Relaxed structures: Pm-3m MgAg(100) on Pnma NiSi(011)

6 cells of MgAg(100) on 2 of NiSi(011), with [010] along [01-1]; the film is strained by +3.7% and −1.3% in the plane and −1.5% along its normal. The learned potential PET-MAD placed the film on the substrate, for up to three pairs of terminations. DFT then relaxed up to 6 Å on each side of the interface, with the rest of the substrate held and the rest of the film rigid, and the same atoms of each slab alone.

The interface (24 Ag, 24 Mg, 40 Ni and 40 Si atoms), relaxed in r2SCAN+rVV10:
128
Lattice="0 6.486 0 -10.218 0 0 0 0 40.32" pbc="T T F"
Si -9.343 1.439 7.281
Si -4.234 1.439 7.281
Si -8.537 4.678 7.272
Si -3.428 4.678 7.272
Ni -7.664 0.145 8.004
Ni -2.555 0.145 8.004
Ni -5.11 3.39 8.003
Ni -0.001 3.39 8.003
Ni -7.732 2.756 8.25
Ni -2.623 2.756 8.25
Ni -10.148 5.998 8.244
Ni -5.039 5.998 8.244
Si -6.041 1.446 8.926
Si -0.932 1.446 8.926
Si -6.731 4.692 8.923
Si -1.622 4.692 8.923
Si -9.281 2.918 9.988
Si -4.172 2.918 9.988
Si -8.6 6.159 9.987
Si -3.491 6.159 9.987
Ni -7.611 1.607 10.722
Ni -2.502 1.607 10.722
Ni -5.161 4.851 10.722
Ni -0.052 4.851 10.722
Ni -10.191 1.036 11.048
Ni -5.082 1.036 11.048
Ni -7.689 4.28 11.052
Ni -2.58 4.28 11.052
Si -6.03 2.966 11.833
Si -0.921 2.966 11.833
Si -6.741 6.21 11.831
Si -1.632 6.21 11.831
Si -8.578 1.331 12.774
Si -3.469 1.331 12.774
Si -9.304 4.574 12.774
Si -4.195 4.574 12.774
Ni -5.15 0.033 13.55
Ni -0.041 0.033 13.55
Ni -7.622 3.276 13.55
Ni -2.513 3.276 13.55
Ni -10.177 2.69 13.901
Ni -5.068 2.69 13.901
Ni -7.705 5.933 13.901
Ni -2.595 5.933 13.901
Si -6.749 1.392 14.677
Si -1.64 1.392 14.677
Si -6.023 4.635 14.677
Si -0.914 4.635 14.677
Si -8.595 3.007 15.637
Si -3.465 2.998 15.641
Si -9.306 6.241 15.641
Si -4.177 6.25 15.636
Ni -5.132 1.696 16.424
Ni -0.04 1.681 16.416
Ni -7.641 4.939 16.427
Ni -2.514 4.924 16.416
Ni -7.719 1.119 16.743
Ni -5.054 4.361 16.742
Ni -2.602 1.113 16.758
Ni -10.169 4.356 16.76
Si -1.599 3.035 17.532
Si -6.726 3.052 17.47
Si -6.046 6.295 17.467
Si -0.952 6.279 17.53
Si -9.283 1.298 18.528
Si -3.489 4.538 18.523
Si -4.227 1.292 18.578
Si -8.546 4.533 18.585
Ni -5.181 3.218 19.234
Ni -7.588 6.461 19.234
Ni -2.524 0.008 19.3
Ni -0.034 3.252 19.315
Ni -7.661 2.599 19.442
Ni -5.108 5.842 19.436
Ni -2.583 2.598 19.529
Ni -10.191 5.839 19.531
Si -0.825 1.327 20.222
Si -1.74 4.577 20.229
Si -6.087 1.315 20.434
Si -6.677 4.559 20.432
Mg -4.342 3.091 21.721
Mg -8.408 6.332 21.721
Mg -8.454 3.031 21.83
Mg -4.262 6.285 21.804
Mg -1.299 2.966 22.255
Mg -1.206 6.207 22.262
Ag -6.317 1.387 23.157
Ag -6.411 4.647 23.157
Ag -9.722 1.396 23.733
Ag -3.012 4.64 23.719
Ag -2.999 1.38 23.773
Ag -9.729 4.622 23.78
Mg -7.93 2.997 25.132
Mg -4.789 3.021 25.117
Mg -4.795 6.24 25.13
Mg -7.939 6.264 25.121
Mg -1.264 3.012 25.302
Mg -1.254 6.253 25.304
Ag -9.771 1.389 26.845
Ag -6.365 1.389 26.845
Ag -2.959 1.389 26.845
Ag -9.771 4.632 26.845
Ag -6.365 4.632 26.845
Ag -2.959 4.632 26.845
Mg -8.068 3.01 28.462
Mg -4.662 3.01 28.462
Mg -1.256 3.01 28.462
Mg -8.068 6.254 28.462
Mg -4.662 6.254 28.462
Mg -1.256 6.254 28.462
Ag -9.772 1.39 30.05
Ag -6.367 1.39 30.05
Ag -2.96 1.39 30.05
Ag -9.772 4.633 30.05
Ag -6.367 4.633 30.05
Ag -2.96 4.633 30.05
Mg -8.069 3.009 31.691
Mg -4.663 3.009 31.691
Mg -1.258 3.009 31.691
Mg -8.069 6.252 31.691
Mg -4.663 6.252 31.691
Mg -1.258 6.252 31.691
Ag -9.773 1.389 33.191
Ag -6.367 1.389 33.191
Ag -2.961 1.389 33.191
Ag -9.773 4.632 33.191
Ag -6.367 4.632 33.191
Ag -2.961 4.632 33.191

The strained slab of Pm-3m MgAg(100) alone (24 Ag and 24 Mg atoms), relaxed in r2SCAN+rVV10:
48
Lattice="0 6.486 0 -10.218 0 0 0 0 25.6" pbc="T T F"
Mg -8.063 2.97 7.119
Mg -4.657 2.969 7.119
Mg -1.252 2.97 7.119
Mg -8.065 6.213 7.119
Mg -4.656 6.213 7.118
Mg -1.251 6.212 7.119
Ag -9.767 1.349 8.658
Ag -6.36 1.347 8.656
Ag -2.953 1.348 8.658
Ag -9.766 4.59 8.657
Ag -6.36 4.592 8.656
Ag -2.955 4.591 8.657
Mg -8.062 2.97 10.342
Mg -4.658 2.97 10.342
Mg -1.252 2.97 10.343
Mg -8.063 6.213 10.342
Mg -4.657 6.213 10.343
Mg -1.251 6.212 10.343
Ag -9.766 1.348 12
Ag -6.36 1.348 12
Ag -2.954 1.348 12
Ag -9.766 4.591 12
Ag -6.36 4.591 12
Ag -2.954 4.591 12
Mg -8.063 2.97 13.618
Mg -4.657 2.97 13.618
Mg -1.251 2.97 13.618
Mg -8.063 6.213 13.618
Mg -4.657 6.213 13.618
Mg -1.251 6.213 13.618
Ag -9.768 1.349 15.206
Ag -6.362 1.349 15.206
Ag -2.956 1.349 15.206
Ag -9.768 4.592 15.206
Ag -6.362 4.592 15.206
Ag -2.956 4.592 15.206
Mg -8.065 2.968 16.846
Mg -4.659 2.968 16.846
Mg -1.253 2.968 16.846
Mg -8.065 6.211 16.846
Mg -4.659 6.211 16.846
Mg -1.253 6.211 16.846
Ag -9.768 1.348 18.346
Ag -6.362 1.348 18.346
Ag -2.956 1.348 18.346
Ag -9.768 4.591 18.346
Ag -6.362 4.591 18.346
Ag -2.956 4.591 18.346

The interface (24 Ag, 24 Mg, 40 Ni and 40 Si atoms), relaxed in r2SCAN+rVV10:
128
Lattice="0 6.486 0 -10.218 0 0 0 0 40.32" pbc="T T F"
Si -9.343 1.439 7.321
Si -4.234 1.439 7.321
Si -8.537 4.678 7.313
Si -3.428 4.678 7.313
Ni -7.664 0.145 8.045
Ni -2.555 0.145 8.045
Ni -5.11 3.39 8.044
Ni -0.001 3.39 8.044
Ni -7.732 2.756 8.29
Ni -2.623 2.756 8.29
Ni -10.148 5.998 8.284
Ni -5.039 5.998 8.284
Si -6.041 1.446 8.966
Si -0.932 1.446 8.966
Si -6.731 4.692 8.964
Si -1.622 4.692 8.964
Si -9.281 2.918 10.029
Si -4.172 2.918 10.029
Si -8.6 6.159 10.028
Si -3.491 6.159 10.028
Ni -7.611 1.607 10.762
Ni -2.502 1.607 10.762
Ni -5.161 4.851 10.762
Ni -0.052 4.851 10.762
Ni -10.191 1.036 11.089
Ni -5.082 1.036 11.089
Ni -7.689 4.28 11.092
Ni -2.58 4.28 11.092
Si -6.03 2.966 11.873
Si -0.921 2.966 11.873
Si -6.741 6.21 11.872
Si -1.632 6.21 11.872
Si -8.578 1.331 12.815
Si -3.469 1.331 12.815
Si -9.304 4.574 12.815
Si -4.195 4.574 12.815
Ni -5.15 0.033 13.591
Ni -0.041 0.033 13.591
Ni -7.622 3.276 13.591
Ni -2.513 3.276 13.591
Ni -10.177 2.69 13.941
Ni -5.068 2.69 13.941
Ni -7.705 5.933 13.941
Ni -2.595 5.933 13.941
Si -6.749 1.392 14.717
Si -1.64 1.392 14.717
Si -6.023 4.635 14.717
Si -0.914 4.635 14.717
Si -8.601 3.007 15.678
Si -3.461 3.008 15.686
Si -9.311 6.251 15.686
Si -4.171 6.25 15.678
Ni -5.128 1.698 16.444
Ni -7.644 4.941 16.444
Ni -0.048 1.689 16.464
Ni -2.506 4.932 16.464
Ni -7.724 1.132 16.785
Ni -2.596 1.123 16.799
Ni -10.177 4.366 16.799
Ni -5.048 4.375 16.785
Si -6.71 3.057 17.512
Si -6.062 6.3 17.512
Si -1.6 3.046 17.594
Si -0.954 6.289 17.594
Si -9.297 1.34 18.586
Si -4.218 1.337 18.59
Si -8.556 4.58 18.59
Si -3.476 4.583 18.586
Ni -7.584 0.031 19.261
Ni -5.189 3.274 19.264
Ni -2.526 0.053 19.359
Ni -0.03 3.296 19.36
Ni -7.647 2.628 19.469
Ni -5.125 5.871 19.469
Ni -2.595 2.651 19.579
Ni -10.178 5.894 19.579
Si -0.851 1.378 20.297
Si -1.706 4.622 20.297
Si -5.993 1.353 20.408
Si -6.78 4.597 20.406
Ag -4.329 3.062 21.79
Ag -8.429 6.315 21.789
Ag -8.396 3.074 21.922
Ag -4.35 6.326 21.913
Ag -1.27 3.028 22.166
Ag -1.257 6.264 22.169
Mg -6.369 1.441 23.263
Mg -6.379 4.686 23.26
Mg -9.766 1.421 23.644
Mg -2.99 4.664 23.638
Mg -2.986 1.441 23.666
Mg -9.758 4.684 23.668
Ag -7.952 3.05 25.056
Ag -4.803 3.063 25.058
Ag -7.946 6.307 25.061
Ag -4.796 6.294 25.056
Ag -1.267 3.054 25.199
Ag -1.267 6.293 25.2
Mg -9.781 1.433 26.783
Mg -6.375 1.433 26.783
Mg -2.969 1.433 26.783
Mg -9.781 4.676 26.783
Mg -6.375 4.676 26.783
Mg -2.969 4.676 26.783
Ag -8.078 3.055 28.401
Ag -4.672 3.055 28.401
Ag -1.266 3.055 28.401
Ag -8.078 6.298 28.401
Ag -4.672 6.298 28.401
Ag -1.266 6.298 28.401
Mg -9.78 1.433 29.97
Mg -6.374 1.433 29.97
Mg -2.968 1.433 29.97
Mg -9.78 4.676 29.97
Mg -6.374 4.676 29.97
Mg -2.968 4.676 29.97
Ag -8.078 3.055 31.616
Ag -4.672 3.055 31.616
Ag -1.266 3.055 31.616
Ag -8.078 6.298 31.616
Ag -4.672 6.298 31.616
Ag -1.266 6.298 31.616
Mg -9.781 1.433 33.132
Mg -6.375 1.433 33.132
Mg -2.969 1.433 33.132
Mg -9.781 4.676 33.132
Mg -6.375 4.676 33.132
Mg -2.969 4.676 33.132

The strained slab of Pm-3m MgAg(100) alone (24 Ag and 24 Mg atoms), relaxed in r2SCAN+rVV10:
48
Lattice="0 6.486 0 -10.218 0 0 0 0 25.6" pbc="T T F"
Ag -8.075 3.029 7.198
Ag -4.67 3.029 7.198
Ag -1.264 3.029 7.198
Ag -8.075 6.272 7.198
Ag -4.67 6.272 7.198
Ag -1.264 6.272 7.198
Mg -9.778 1.407 8.7
Mg -6.372 1.407 8.7
Mg -2.966 1.407 8.7
Mg -9.778 4.65 8.7
Mg -6.372 4.65 8.7
Mg -2.966 4.65 8.7
Ag -8.075 3.029 10.381
Ag -4.67 3.029 10.381
Ag -1.264 3.029 10.381
Ag -8.075 6.272 10.381
Ag -4.67 6.272 10.381
Ag -1.264 6.272 10.381
Mg -9.778 1.407 11.989
Mg -6.372 1.407 11.989
Mg -2.966 1.407 11.989
Mg -9.778 4.65 11.989
Mg -6.372 4.65 11.989
Mg -2.966 4.65 11.989
Ag -8.075 3.029 13.607
Ag -4.669 3.029 13.607
Ag -1.263 3.029 13.607
Ag -8.075 6.272 13.607
Ag -4.669 6.272 13.607
Ag -1.263 6.272 13.607
Mg -9.778 1.407 15.177
Mg -6.372 1.407 15.177
Mg -2.966 1.407 15.177
Mg -9.778 4.65 15.177
Mg -6.372 4.65 15.177
Mg -2.966 4.65 15.177
Ag -8.075 3.029 16.823
Ag -4.669 3.029 16.823
Ag -1.263 3.029 16.823
Ag -8.075 6.272 16.823
Ag -4.669 6.272 16.823
Ag -1.263 6.272 16.823
Mg -9.778 1.407 18.339
Mg -6.372 1.407 18.339
Mg -2.966 1.407 18.339
Mg -9.778 4.65 18.339
Mg -6.372 4.65 18.339
Mg -2.966 4.65 18.339
